Relaxed point defects in CuCd2AlS4 (I-42m)

Each is one defect in a periodic cell, named by the atoms that it adds and removes. Nearby atoms may have rearranged, and its site needn't be the most stable one. Unless it was free, the lattice is the bulk crystal's, which may come from another functional.

One S vacancy (Al6Cd12Cu6S23, charge +2), relaxed in r2SCAN:
47
Lattice="2.7741 -8.3224 -5.6259 2.7741 8.3224 -5.6259 8.3224 -2.7741 5.6259" pbc="T T T"
Cd 5.592 -2.835 -8.482
S 4.12 -1.412 -6.968
S 6.925 -4.215 -6.892
S 9.663 -1.354 -6.855
S 4.208 4.104 -6.847
Al 5.565 -5.527 -5.66
Cu 8.298 -2.833 -5.668
Cu 2.776 -2.751 -5.591
Al 5.1 -0.44 -5.278
S 6.913 -1.361 -4.457
S 12.41 -1.372 -4.471
S 4.177 6.861 -4.482
S 6.98 -6.797 -4.434
S 9.742 -4.171 -4.445
S 4.311 -4.091 -4.425
S 4.152 1.339 -4.422
S 9.716 1.323 -4.406
S 6.887 4.156 -4.417
Cd 5.913 -8.599 -3.202
Cd 2.505 -5.182 -3.206
Cd 8.42 -5.518 -2.791
Cd 11.02 -2.711 -2.847
Cd 8.289 0.013 -2.786
Cd 5.579 2.711 -2.807
Cd 11.067 2.769 -2.786
Cd 8.334 5.501 -2.783
Cd 5.632 -2.763 -2.713
Cd 2.718 0.029 -2.714
S 9.693 -6.963 -1.18
S 7.072 -4.102 -1.199
S 4.149 -1.414 -1.195
S 9.676 -1.393 -1.21
S 6.957 1.395 -1.187
S 1.384 1.455 -1.164
S 9.689 4.122 -1.187
Al 8.283 -8.317 -0.058
Al 2.79 -2.817 -0.056
Cu 5.552 -0.011 0.043
Cu 11.047 0 -0.013
Al 8.32 2.765 0.006
Al 8.368 -2.736 0.051
Cu 5.926 -5.187 0.38
S 9.675 1.408 1.208
S 9.699 -4.126 1.27
S 6.958 -1.427 1.255
Cd 8.32 0.017 2.815
Cu 8.316 -2.777 5.615

One S vacancy (Al6Cd12Cu6S23, charge -2), loosely relaxed in r2SCAN:
47
Lattice="2.7741 -8.3224 -5.6259 2.7741 8.3224 -5.6259 8.3224 -2.7741 5.6259" pbc="T T T"
Cd 5.595 -2.73 -8.481
Cd 7.458 0.441 -7.661
S 6.949 -4.235 -6.917
S 4.075 -1.472 -6.898
S 9.561 -1.204 -6.924
S 4.323 4.152 -6.894
Al 5.757 -0.304 -5.773
Al 5.566 -5.549 -5.654
Cu 8.355 -2.788 -5.673
Al 11.03 -0.039 -5.676
Cu 2.935 2.731 -5.664
Cu 2.79 -8.301 -5.611
Al 5.494 5.608 -5.606
S 4.165 -4.097 -4.636
S 4.371 1.207 -4.547
S 6.758 -6.975 -4.395
S 9.77 -4.22 -4.437
S 12.459 -1.258 -4.44
S 9.694 1.333 -4.391
S 6.897 4.227 -4.401
S 4.248 7.004 -4.358
S 6.923 -1.602 -4.252
Cd 8.235 -5.616 -2.951
Cd 11.178 -2.747 -2.88
Cd 2.869 0.042 -2.87
Cd 5.547 2.686 -2.883
Cd 5.411 -2.953 -2.768
Cd 8.289 -0.09 -2.804
Cd 11.132 2.712 -2.766
Cd 8.231 5.674 -2.757
Cd 3.297 -5.701 -2.748
S 9.585 -6.992 -1.289
S 1.43 1.415 -1.281
S 9.67 4.159 -1.254
S 7.066 -4.111 -1.221
S 4.133 -1.426 -1.211
S 9.748 -1.423 -1.205
S 6.985 1.404 -1.221
Cu 10.913 -5.547 -0.089
Al 8.366 -2.741 0.014
Cu 5.481 0.065 0.029
Al 8.358 2.767 -0.027
Cu 5.848 -5.225 0.303
S 6.964 -1.405 1.205
S 9.741 1.396 1.15
S 9.667 -4.122 1.255
Cd 8.345 0.038 2.788

One S vacancy (Al6Cd12Cu6S23, charge -1, atomic moments summing to 0.5 μB), relaxed in r2SCAN:
47
Lattice="2.7741 -8.3224 -5.6259 2.7741 8.3224 -5.6259 8.3224 -2.7741 5.6259" pbc="T T T"
Cd 5.591 -2.794 -8.495
Cd 5.884 2.514 -8.339
Cd 7.61 0.403 -7.895
S 6.923 -4.249 -6.87
S 4.142 -1.453 -6.901
S 9.577 -1.197 -6.922
S 4.335 4.128 -6.899
Al 5.697 -0.158 -5.807
Cu 8.354 -2.78 -5.689
Al 11.042 -0.012 -5.664
Cu 2.885 2.757 -5.675
Cu 2.79 -8.319 -5.608
Al 5.549 -5.574 -5.613
S 4.338 1.269 -4.552
S 4.153 -4.188 -4.486
S 9.743 -4.224 -4.451
S 6.922 -1.474 -4.375
S 12.434 -1.307 -4.443
S 9.711 1.355 -4.386
S 6.905 4.209 -4.398
S 4.238 6.953 -4.374
S 6.726 -6.992 -4.312
Cd 8.274 -5.628 -2.916
Cd 11.128 -2.786 -2.872
Cd 2.856 0.036 -2.874
Cd 5.545 2.706 -2.856
Cd 5.471 -2.838 -2.825
Cd 8.283 -0.054 -2.8
Cd 11.157 2.731 -2.772
Cd 8.241 5.657 -2.761
S 7.052 -4.086 -1.262
S 1.435 1.4 -1.26
S 9.667 4.143 -1.255
S 9.634 -6.977 -1.248
S 4.145 -1.409 -1.215
S 9.731 -1.419 -1.225
S 6.944 1.387 -1.2
Cu 11.031 -5.562 -0.038
Al 2.761 -2.734 0.005
Al 8.361 -2.743 0.004
Al 8.337 2.76 -0.036
Cu 5.459 0.055 0.08
Cu 5.892 -5.19 0.314
S 9.711 1.389 1.149
S 9.687 -4.123 1.227
S 6.967 -1.415 1.215
Cd 8.344 0.018 2.801

One interstitial S atom (Al6Cd12Cu6S25, charge -2), loosely relaxed in r2SCAN:
49
Lattice="2.7741 -8.3224 -5.6259 2.7741 8.3224 -5.6259 8.3224 -2.7741 5.6259" pbc="T T T"
Cd 5.317 -2.88 -8.694
Cd 5.586 2.639 -8.527
S 6.702 -4.125 -6.991
S 4.376 4.186 -6.956
S 9.652 -1.243 -6.902
S 6.955 1.4 -6.792
S 4.308 -1.255 -6.71
Cu 7.997 -2.512 -5.877
Cu 3.108 2.506 -5.892
Al 5.524 -5.526 -5.675
Cu 13.821 -2.772 -5.64
Al 5.611 0.046 -5.536
Al 10.987 -0.049 -5.492
Cu 8.345 2.782 -5.541
S 9.337 -3.945 -4.859
S 6.891 -6.85 -4.439
S 4.197 -4.205 -4.41
S 4.176 6.887 -4.446
S 12.349 -1.473 -4.338
S 6.916 -1.291 -4.288
S 9.661 1.326 -4.25
S 4.289 1.391 -4.31
S 6.936 4.247 -4.349
S 11.035 -5.644 -3.129
Cd 10.911 -3.055 -2.959
Cd 5.486 -8.249 -2.888
Cd 8.437 -5.479 -2.873
Cd 5.569 -2.823 -2.799
Cd 2.777 0.025 -2.811
Cd 11.061 2.763 -2.702
Cd 5.59 2.861 -2.696
Cd 8.347 5.608 -2.695
Cd 8.332 -0.035 -2.591
S 9.732 -1.63 -1.258
S 6.981 -4.18 -1.188
S 4.156 -1.411 -1.214
S 1.369 1.431 -1.231
S 6.928 1.427 -1.127
S 9.614 4.097 -1.132
S 9.555 -7.099 -1.007
Cu 11.087 -5.547 0.003
Al 2.812 -2.77 0.002
Al 8.324 -2.822 0.038
Cu 5.541 -0.017 0.029
Al 8.259 2.746 0.23
S 9.961 1.084 0.674
S 6.989 -1.431 1.248
S 9.659 -4.16 1.286
Cd 8.481 0.117 2.671

One interstitial S atom (Al6Cd12Cu6S25, charge -1, atomic moments summing to 0.8 μB), loosely relaxed in r2SCAN:
49
Lattice="2.7741 -8.3224 -5.6259 2.7741 8.3224 -5.6259 8.3224 -2.7741 5.6259" pbc="T T T"
Cd 5.369 -2.843 -8.626
Cd 5.578 2.669 -8.504
S 6.746 -4.149 -6.951
S 9.668 -1.279 -6.89
S 4.313 4.18 -6.925
S 6.939 1.384 -6.801
S 4.282 -1.28 -6.733
Cu 8.004 -2.527 -5.852
Cu 3.071 2.503 -5.865
Al 5.525 -5.539 -5.65
Cu 13.839 -2.771 -5.629
Al 5.594 0.035 -5.553
Cu 8.341 2.777 -5.572
Al 11.011 -0.047 -5.518
S 9.343 -3.908 -4.776
S 6.9 -6.863 -4.426
S 4.189 -4.203 -4.408
S 12.376 -1.447 -4.356
S 6.93 4.224 -4.369
S 4.176 6.888 -4.432
S 6.891 -1.291 -4.292
S 9.679 1.332 -4.297
S 4.28 1.361 -4.308
S 11.052 -5.625 -3.278
Cd 5.499 -8.263 -2.872
Cd 8.41 -5.493 -2.856
Cd 10.97 -2.995 -2.924
Cd 5.55 -2.823 -2.79
Cd 2.765 0.007 -2.794
Cd 5.589 2.845 -2.724
Cd 11.065 2.769 -2.743
Cd 8.339 5.585 -2.733
Cd 8.335 -0.012 -2.645
S 6.981 -4.167 -1.191
S 9.716 -1.581 -1.25
S 4.141 -1.422 -1.202
S 1.379 1.426 -1.218
S 9.578 -7.076 -1.055
S 6.932 1.424 -1.138
S 9.633 4.103 -1.145
Cu 11.085 -5.546 0.006
Al 2.795 -2.779 0.012
Al 8.318 -2.81 0.038
Cu 5.533 -0.021 0.031
Al 8.273 2.76 0.136
S 9.984 1.066 0.794
S 6.982 -1.426 1.244
S 9.666 -4.152 1.268
Cd 8.419 0.09 2.73

One interstitial Cd atom (Al6Cd13Cu6S24, charge +2), relaxed in r2SCAN:
49
Lattice="2.7741 -8.3224 -5.6259 2.7741 8.3224 -5.6259 8.3224 -2.7741 5.6259" pbc="T T T"
Cd 5.562 -2.804 -8.384
Cd 5.567 2.774 -8.416
Cd 8.263 -0.114 -8.322
S 4.105 4.122 -6.856
S 6.978 -4.203 -6.8
S 4.205 -1.369 -6.833
S 9.771 -1.388 -6.783
S 6.921 1.363 -6.826
Al 5.441 5.467 -5.655
Al 5.602 -5.526 -5.613
Cu 2.819 -2.777 -5.623
Cu 8.381 -2.801 -5.573
Al 5.563 -0.001 -5.639
Cu 8.311 2.765 -5.616
Cu 2.914 -8.21 -5.514
S 9.793 1.379 -4.479
S 6.899 4.214 -4.461
S 9.82 -4.268 -4.435
S 4.208 -4.224 -4.419
S 6.914 -1.368 -4.432
S 12.476 -1.355 -4.382
S 4.187 1.35 -4.446
S 4.19 6.867 -4.379
S 6.915 -6.928 -4.3
Cd 5.554 -2.773 -2.874
Cd 8.448 -0.082 -2.948
Cd 2.759 0.011 -2.897
Cd 5.466 2.833 -2.915
Cd 11.133 -2.774 -2.786
Cd 8.237 5.486 -2.77
Cd 8.329 -5.446 -2.63
S 7.418 1.836 -1.59
S 3.973 -1.548 -1.322
S 9.97 4.383 -1.309
S 9.736 -6.967 -1.211
S 6.891 -4.073 -1.182
S 9.668 -1.416 -1.222
S 1.549 1.394 -1.18
Al 8.664 3.071 -0.122
Al 8.374 -8.332 0.007
Al 8.331 -2.774 -0.039
Cu 11.043 -0.015 0.011
Cu 4.914 -0.697 0.47
Cd 6.673 1.153 0.647
S 9.685 -4.119 1.15
S 9.653 1.457 1.178
S 6.979 -1.406 1.274
Cd 8.376 -5.563 2.749
Cd 8.465 -0.015 2.957

One interstitial Al atom (Al7Cd12Cu6S24, charge +3), loosely relaxed in r2SCAN:
49
Lattice="2.7741 -8.3224 -5.6259 2.7741 8.3224 -5.6259 8.3224 -2.7741 5.6259" pbc="T T T"
Cu 5.548 0.036 -11.201
Cd 5.729 -2.69 -8.242
S 4.113 -1.369 -6.862
S 7.003 -4.277 -6.822
S 9.686 -1.265 -6.826
S 6.884 1.36 -6.84
S 4.197 4.194 -6.809
Cu 8.309 -2.722 -5.666
Al 5.502 0.006 -5.692
Al 5.596 -5.585 -5.592
Cu 2.799 -2.815 -5.602
Cu 8.307 2.739 -5.645
Cu 2.796 2.776 -5.648
Al 5.549 5.557 -5.603
S 6.785 -1.423 -4.49
S 4.115 1.304 -4.454
S 6.955 -6.936 -4.4
S 4.225 -4.217 -4.438
S 9.695 -4.106 -4.412
S 12.49 -1.259 -4.439
S 9.78 1.439 -4.422
S 6.963 4.205 -4.425
S 4.145 6.878 -4.401
Cd 8.297 -0.039 -3.178
Cd 11.284 -2.814 -2.974
Cd 5.408 2.844 -3.023
Cd 5.499 -8.28 -2.851
Cd 2.805 -5.497 -2.797
Cd 8.312 -5.535 -2.837
Cd 5.507 -2.808 -2.804
Cd 2.808 -0.061 -2.789
Cd 11.12 2.77 -2.76
Cd 8.139 5.52 -2.68
S 9.647 -6.885 -1.193
S 6.928 -4.175 -1.231
S 4.162 -1.44 -1.181
S 9.561 -1.411 -1.236
S 1.506 1.329 -1.153
S 7.076 1.411 -1.238
S 9.713 4.217 -1.222
Al 8.315 -8.273 -0.007
Al 8.334 -2.99 0.006
Cu 5.53 -0.019 0.007
Al 8.324 0.004 -0.007
Al 8.315 2.98 -0.008
S 9.728 -4.192 1.243
S 7.102 -1.416 1.235
S 9.561 1.425 1.223
Cd 8.352 -0.019 3.162

S in place of one Cd atom (Al6Cd11Cu6S25, charge +2), loosely relaxed in r2SCAN:
48
Lattice="2.7741 -8.3224 -5.6259 2.7741 8.3224 -5.6259 8.3224 -2.7741 5.6259" pbc="T T T"
Cd 5.555 -2.78 -8.426
S 5.578 2.801 -7.837
S 4.17 -1.312 -6.883
S 9.665 -1.305 -6.896
S 6.917 -4.178 -6.849
S 6.816 1.517 -6.714
S 4.296 4.015 -6.698
Al 5.517 -5.518 -5.673
Cu 8.339 -2.777 -5.665
Al 5.436 -0.038 -5.536
S 12.494 -1.36 -4.553
S 6.888 -6.86 -4.451
S 4.116 -4.175 -4.54
S 9.765 -4.168 -4.456
S 6.905 -1.341 -4.455
S 9.721 1.307 -4.441
S 4.195 6.874 -4.449
S 4.147 1.343 -4.343
S 6.977 4.177 -4.331
Cd 5.538 -8.26 -2.901
Cd 8.351 -5.52 -2.859
Cd 5.502 -2.858 -2.923
Cd 11.141 -2.679 -2.92
Cd 2.737 -0.056 -2.766
Cd 8.294 -0.027 -2.795
Cd 5.549 2.761 -2.78
S 9.681 -6.953 -1.255
S 6.953 -4.126 -1.271
S 4.172 -1.466 -1.229
S 9.687 -1.449 -1.243
S 1.404 1.411 -1.24
S 6.967 1.401 -1.2
S 9.757 4.061 -1.242
Al 8.334 -8.337 -0.063
Cu 11.111 -5.517 -0.052
Cu 5.608 -5.523 0.018
Al 8.304 -2.783 -0.035
Cu 11.033 -0.058 0.035
Cu 5.537 -0.007 0.002
Al 8.33 2.765 -0.014
Cu 11.078 5.528 -0.031
Al 2.915 -2.756 0.101
S 9.675 -4.145 1.184
S 6.966 -1.43 1.196
S 9.707 1.426 1.196
Cd 8.329 -5.614 2.73
Cd 8.329 -0.003 2.78
Cd 5.606 -2.737 2.879

S in place of one Cd atom (Al6Cd11Cu6S25, charge +1, atomic moments summing to 0.8 μB), loosely relaxed in r2SCAN:
48
Lattice="2.7741 -8.3224 -5.6259 2.7741 8.3224 -5.6259 8.3224 -2.7741 5.6259" pbc="T T T"
Cd 5.557 -2.768 -8.428
S 5.594 2.819 -7.767
S 6.935 -4.177 -6.878
S 4.169 -1.293 -6.905
S 9.641 -1.287 -6.914
S 6.838 1.509 -6.664
S 4.275 4.024 -6.641
Al 5.527 -5.503 -5.692
Cu 8.331 -2.768 -5.664
Al 5.448 -0.04 -5.549
S 4.129 -4.187 -4.569
S 12.497 -1.345 -4.587
S 6.89 -6.856 -4.463
S 9.768 -4.159 -4.46
S 6.893 -1.354 -4.443
S 9.746 1.291 -4.415
S 4.191 6.899 -4.449
S 4.147 1.332 -4.347
S 6.976 4.193 -4.33
Cd 5.514 -8.221 -2.899
Cd 8.341 -5.507 -2.874
Cd 5.479 -2.89 -2.926
Cd 11.161 -2.648 -2.947
Cd 11.14 2.672 -2.868
Cd 2.743 -0.068 -2.775
Cd 8.295 -0.041 -2.797
Cd 5.564 2.75 -2.797
S 9.655 -6.947 -1.277
S 6.953 -4.13 -1.26
S 1.421 1.414 -1.258
S 9.749 4.038 -1.256
S 4.174 -1.47 -1.233
S 9.685 -1.463 -1.238
S 6.968 1.392 -1.203
Al 8.328 -8.347 -0.075
Cu 11.115 -5.526 -0.082
Al 8.305 -2.794 -0.021
Cu 5.535 -0.011 0.005
Al 8.322 2.763 -0.012
Cu 5.637 -5.528 0.057
Al 2.901 -2.747 0.098
Cu 11.005 -0.065 0.055
S 9.675 -4.166 1.189
S 6.967 -1.433 1.204
S 9.687 1.431 1.215
Cd 8.317 -0.003 2.791
Cd 5.598 -2.731 2.891
Cu 8.304 -2.787 5.557

S in place of one Al atom (Al5Cd12Cu6S25, charge +1), loosely relaxed in r2SCAN:
48
Lattice="2.7741 -8.3224 -5.6259 2.7741 8.3224 -5.6259 8.3224 -2.7741 5.6259" pbc="T T T"
Cu 5.544 -0.005 -11.237
Cd 5.572 -2.776 -8.424
Cd 8.348 -0.01 -8.413
Cd 5.555 2.766 -8.384
S 6.904 -4.24 -6.853
S 4.116 -1.457 -6.753
S 9.766 -1.368 -6.82
S 7.02 1.433 -6.764
S 4.199 4.236 -6.848
Cu 8.421 -2.915 -5.663
Al 5.542 -5.582 -5.622
S 5.548 -0.027 -5.569
Al 11.118 -0.024 -5.59
S 7.053 -1.511 -4.525
S 3.996 1.501 -4.515
S 6.908 -6.925 -4.41
S 4.199 -4.227 -4.387
S 9.772 -4.24 -4.372
S 12.476 -1.371 -4.363
S 9.761 1.343 -4.396
S 6.903 4.222 -4.417
S 4.196 6.922 -4.388
Cd 5.56 -2.757 -2.851
Cd 8.297 -0.018 -2.852
Cd 5.515 2.752 -2.892
Cd 8.314 -5.588 -2.803
Cd 11.105 -2.78 -2.782
Cd 2.766 0.028 -2.83
S 4.146 -1.397 -1.253
S 6.941 1.416 -1.271
S 9.68 -6.995 -1.206
S 6.972 -4.114 -1.247
S 9.654 -1.415 -1.232
S 1.401 1.401 -1.207
S 9.678 4.136 -1.206
Cu 11.057 -5.612 0.043
Cu 5.609 -5.494 0.018
Al 8.309 -2.764 -0.001
Al 2.785 -2.734 -0.007
Cu 5.545 0.013 -0.019
Cu 10.981 0.131 -0.049
Al 8.307 2.765 -0.039
S 9.661 -4.116 1.213
S 6.951 -1.41 1.197
S 9.635 1.458 1.245
Cd 8.312 -5.524 2.814
Cd 5.567 -2.771 2.812
Cd 8.316 -0.032 2.811

Cu in place of one S atom (Al6Cd12Cu7S23, charge +3), relaxed in r2SCAN:
48
Lattice="2.7741 -8.3224 -5.6259 2.7741 8.3224 -5.6259 8.3224 -2.7741 5.6259" pbc="T T T"
Cd 5.636 -2.841 -8.535
S 4.14 -1.443 -7.038
S 6.933 -4.189 -6.887
S 9.656 -1.375 -6.895
S 4.254 4.159 -6.925
Al 5.583 -5.512 -5.655
Cu 8.341 -2.853 -5.672
Cu 2.827 -2.744 -5.616
Al 5.114 -0.561 -5.311
Cu 5.197 2.889 -5.243
S 9.779 -4.198 -4.476
S 6.95 -1.401 -4.481
S 12.406 -1.389 -4.512
S 9.677 1.28 -4.479
S 6.886 4.151 -4.461
S 4.2 6.886 -4.518
S 7.003 -6.775 -4.439
S 4.346 -4.066 -4.427
S 4.119 1.183 -4.382
Cd 2.518 -5.19 -3.317
Cd 5.925 -8.574 -3.222
Cd 11.034 -2.723 -2.877
Cd 10.979 2.768 -2.926
Cd 8.454 -5.508 -2.798
Cd 8.31 -0.033 -2.82
Cd 5.681 -2.77 -2.711
Cd 8.392 5.509 -2.721
Cd 2.594 -0.055 -2.6
Cd 5.592 2.647 -2.621
S 9.708 -6.959 -1.18
S 7.101 -4.112 -1.198
S 4.218 -1.371 -1.213
S 9.693 -1.421 -1.23
S 7.032 1.324 -1.161
S 1.367 1.504 -1.15
S 9.744 4.075 -1.201
Al 8.287 -8.34 -0.109
Al 2.832 -2.729 -0.1
Cu 11.037 -0.011 -0.059
Al 8.37 2.737 0.008
Al 8.391 -2.75 0.051
Cu 5.581 -0.002 0.096
Cu 5.902 -5.22 0.325
S 9.715 1.372 1.199
S 9.738 -4.15 1.253
S 6.966 -1.461 1.263
Cd 8.31 0.031 2.798
Cu 8.329 -2.775 5.583

Cu in place of one S atom (Al6Cd12Cu7S23, charge -3), relaxed in r2SCAN:
48
Lattice="2.7741 -8.3224 -5.6259 2.7741 8.3224 -5.6259 8.3224 -2.7741 5.6259" pbc="T T T"
Cd 5.657 -2.903 -8.404
Cd 7.764 0.093 -8.097
S 6.983 -4.451 -6.975
S 4.207 -1.472 -6.875
S 4.271 4.212 -6.923
S 9.678 -1.366 -6.767
Cu 7.509 1.329 -5.892
Al 5.548 -5.546 -5.657
Cu 8.259 -2.993 -5.671
Cu 13.711 -2.698 -5.644
Al 5.704 -0.165 -5.618
Al 11.137 -0.117 -5.577
S 4.061 1.238 -4.602
S 4.05 -4.302 -4.504
S 9.722 1.257 -4.506
S 9.753 -4.286 -4.376
S 3.999 7.011 -4.431
S 6.737 -6.993 -4.339
S 6.806 -1.753 -4.317
S 12.551 -1.262 -4.287
S 6.689 4.725 -4.16
Cd 6.316 2.218 -3.821
Cd 8.173 -0.109 -2.964
Cd 11.205 -2.805 -2.86
Cd 11.08 2.664 -2.907
Cd 8.184 -5.619 -2.828
Cd 2.771 0.1 -2.846
Cd 5.307 -2.977 -2.731
Cd 3.689 -5.578 -2.152
S 9.614 -7.012 -1.252
S 9.711 -1.367 -1.328
S 6.89 1.437 -1.314
S 9.657 4.081 -1.297
S 7.087 -4.015 -1.167
S 4.07 -1.335 -1.228
S 1.353 1.42 -1.248
Cu 5.151 -4.622 -0.164
Cu 11.046 -5.567 -0.056
Cu 11.123 0.06 -0.118
Al 8.27 2.733 -0.084
Al 8.43 -2.667 -0.009
Al 2.603 -2.591 -0.02
Cu 5.477 0.126 -0.001
S 9.697 1.438 1.123
S 9.676 -4.119 1.216
S 7.016 -1.323 1.168
Cd 8.375 0.095 2.786
Cd 5.656 -2.541 2.919

Cu in place of one S atom (Al6Cd12Cu7S23, charge +2, atomic moments summing to 0.5 μB), relaxed in r2SCAN:
48
Lattice="2.7741 -8.3224 -5.6259 2.7741 8.3224 -5.6259 8.3224 -2.7741 5.6259" pbc="T T T"
Cd 5.619 -2.841 -8.475
S 4.133 -1.45 -7.02
S 4.236 4.243 -6.954
S 6.944 -4.23 -6.882
S 9.679 -1.398 -6.899
Al 5.596 -5.572 -5.668
Cu 8.335 -2.859 -5.665
Cu 2.832 -2.771 -5.599
Cu 5.198 2.973 -5.317
Al 4.839 -0.823 -4.997
S 9.776 -4.194 -4.471
S 6.985 -1.375 -4.546
S 12.396 -1.392 -4.508
S 9.664 1.283 -4.501
S 4.181 6.882 -4.48
S 7.02 -6.788 -4.407
S 4.354 -4.15 -4.439
S 4.133 1.275 -4.443
S 6.906 4.165 -4.443
Cd 2.493 -5.182 -3.298
Cd 5.92 -8.58 -3.2
Cd 8.279 -0.061 -2.855
Cd 8.458 -5.486 -2.773
Cd 11.057 -2.75 -2.847
Cd 5.644 -2.681 -2.782
Cd 2.743 -0.113 -2.699
Cd 5.557 2.605 -2.681
Cd 8.42 5.517 -2.743
S 9.709 -6.977 -1.186
S 7.066 -4.052 -1.244
S 9.706 -1.386 -1.246
S 7.04 1.34 -1.184
S 1.434 1.41 -1.196
S 9.74 4.085 -1.19
S 4.25 -1.37 -1.112
Al 8.284 -8.344 -0.11
Al 2.83 -2.71 -0.064
Cu 11.036 0.038 -0.06
Al 8.39 -2.725 0.011
Al 8.358 2.743 0.009
Cu 5.628 0.026 0.126
Cu 5.934 -5.181 0.312
S 9.694 -4.144 1.211
S 9.709 1.395 1.205
S 7.007 -1.443 1.27
Cd 8.163 -5.507 2.658
Cd 8.368 0.016 2.829
Cu 8.332 -2.767 5.593

Cu in place of one S atom (Al6Cd12Cu7S23, charge -2, atomic moments summing to 0.5 μB), relaxed in r2SCAN:
48
Lattice="2.7741 -8.3224 -5.6259 2.7741 8.3224 -5.6259 8.3224 -2.7741 5.6259" pbc="T T T"
Cd 5.669 -2.865 -8.385
Cd 7.963 0.263 -8.215
S 6.992 -4.433 -6.987
S 4.279 4.169 -6.919
S 4.24 -1.417 -6.842
S 9.644 -1.324 -6.826
Cu 7.497 1.328 -5.848
Al 5.563 -5.536 -5.676
Cu 8.255 -2.958 -5.712
Cu 13.714 -2.701 -5.59
Al 11.107 -0.085 -5.602
Al 5.593 -0.066 -5.503
S 4.081 -4.314 -4.461
S 3.963 1.259 -4.494
S 9.645 1.26 -4.524
S 6.818 -6.975 -4.409
S 9.764 -4.231 -4.418
S 6.833 -1.671 -4.366
S 4.053 7.027 -4.394
S 12.511 -1.232 -4.289
S 6.705 4.601 -4.233
Cd 6.232 2.163 -3.719
Cd 8.276 -5.628 -2.886
Cd 11.209 -2.804 -2.852
Cd 8.23 -0.159 -2.894
Cd 11.049 2.63 -2.896
Cd 5.337 -2.913 -2.798
Cd 2.668 0.036 -2.789
Cd 3.576 -5.693 -2.206
S 7.086 -4.039 -1.265
S 9.724 -1.411 -1.276
S 6.929 1.419 -1.304
S 9.68 4.098 -1.289
S 9.634 -6.997 -1.242
S 4.067 -1.37 -1.231
S 1.329 1.431 -1.207
Cu 5.209 -4.576 -0.22
Cu 11.1 0.08 -0.088
Al 8.293 2.754 -0.077
Cu 11.095 -5.571 -0.035
Al 8.397 -2.714 -0.003
Al 2.595 -2.612 -0.019
Cu 5.512 0.064 -0.04
S 9.643 -4.172 1.21
S 6.997 -1.366 1.175
S 9.694 1.464 1.156
Cd 8.366 0.071 2.78
Cd 5.607 -2.596 2.905

Cu in place of one Al atom (Al5Cd12Cu7S24, charge -2), relaxed in r2SCAN:
48
Lattice="2.7741 -8.3224 -5.6259 2.7741 8.3224 -5.6259 8.3224 -2.7741 5.6259" pbc="T T T"
Cu 5.539 -0.006 -11.23
Cd 5.494 -2.738 -8.393
Cd 8.271 0.066 -8.409
Cd 5.62 2.728 -8.4
S 9.726 -1.362 -6.85
S 6.909 -4.195 -6.842
S 4.152 -1.395 -6.835
S 6.939 1.382 -6.823
S 4.198 4.194 -6.843
Al 5.542 -5.526 -5.63
Cu 8.309 -2.778 -5.584
Cu 5.549 -0.019 -5.636
Al 11.069 -0.021 -5.613
Cu 2.803 2.773 -5.569
Al 5.553 5.542 -5.623
S 6.906 -6.905 -4.437
S 4.171 -4.19 -4.425
S 9.744 -4.21 -4.425
S 6.931 -1.391 -4.422
S 12.434 -1.35 -4.392
S 9.737 1.348 -4.396
S 4.173 1.367 -4.42
S 6.914 4.197 -4.405
S 4.201 6.888 -4.401
Cd 5.596 -2.745 -2.865
Cd 5.482 2.73 -2.856
Cd 8.305 -5.537 -2.82
Cd 11.131 -2.837 -2.771
Cd 8.288 -0.092 -2.844
Cd 2.829 0.059 -2.839
Cd 11.108 2.758 -2.814
Cd 8.311 5.556 -2.811
S 9.638 -7.001 -1.226
S 6.985 -4.111 -1.203
S 4.13 -1.436 -1.22
S 9.705 -1.41 -1.195
S 1.405 1.416 -1.197
S 6.979 1.421 -1.246
S 9.677 4.124 -1.215
Cu 11.069 -5.55 -0.066
Cu 5.555 -5.552 -0.044
Al 8.357 -2.769 -0.002
Cu 5.558 -0.002 -0.026
Al 8.311 2.76 -0.009
S 9.683 -4.131 1.231
S 6.98 -1.42 1.215
S 9.673 1.425 1.199
Cd 8.342 0.011 2.813

Cu in place of one Al atom (Al5Cd12Cu7S24, charge -1, atomic moments summing to 0.9 μB), relaxed in r2SCAN:
48
Lattice="2.7741 -8.3224 -5.6259 2.7741 8.3224 -5.6259 8.3224 -2.7741 5.6259" pbc="T T T"
Cu 5.542 -0.005 -11.234
Cd 5.501 -2.719 -8.406
Cd 5.616 2.726 -8.415
S 6.908 -4.181 -6.853
S 9.731 -1.361 -6.856
S 4.128 -1.378 -6.847
S 6.955 1.371 -6.838
S 4.207 4.178 -6.842
Cu 5.541 -0.01 -5.654
Al 5.545 -5.527 -5.631
Cu 8.292 -2.747 -5.587
Al 11.079 -0.018 -5.615
Cu 2.81 2.748 -5.569
Al 5.554 5.537 -5.621
S 6.913 -6.898 -4.443
S 4.178 -4.187 -4.425
S 9.727 -4.2 -4.429
S 6.923 -1.357 -4.393
S 12.442 -1.352 -4.4
S 4.172 1.337 -4.393
S 9.744 1.35 -4.401
S 6.914 4.184 -4.41
S 4.201 6.891 -4.406
Cd 5.523 -8.269 -2.811
Cd 8.303 -5.547 -2.813
Cd 5.577 -2.754 -2.847
Cd 11.112 -2.814 -2.8
Cd 8.314 -0.051 -2.824
Cd 2.794 0.021 -2.81
Cd 5.509 2.742 -2.846
Cd 11.104 2.751 -2.804
Cd 8.317 5.542 -2.815
S 9.649 -6.992 -1.223
S 6.982 -4.111 -1.21
S 4.132 -1.438 -1.213
S 9.699 -1.415 -1.197
S 1.408 1.418 -1.199
S 6.972 1.418 -1.235
S 9.68 4.123 -1.211
Cu 5.558 -5.558 -0.053
Cu 11.071 -5.544 -0.054
Al 8.345 -2.773 0.007
Cu 5.557 -0.009 -0.02
Al 8.314 2.763 -0.014
S 9.672 -4.14 1.234
S 6.974 -1.422 1.218
S 9.686 1.417 1.206
Cd 8.331 0.001 2.816
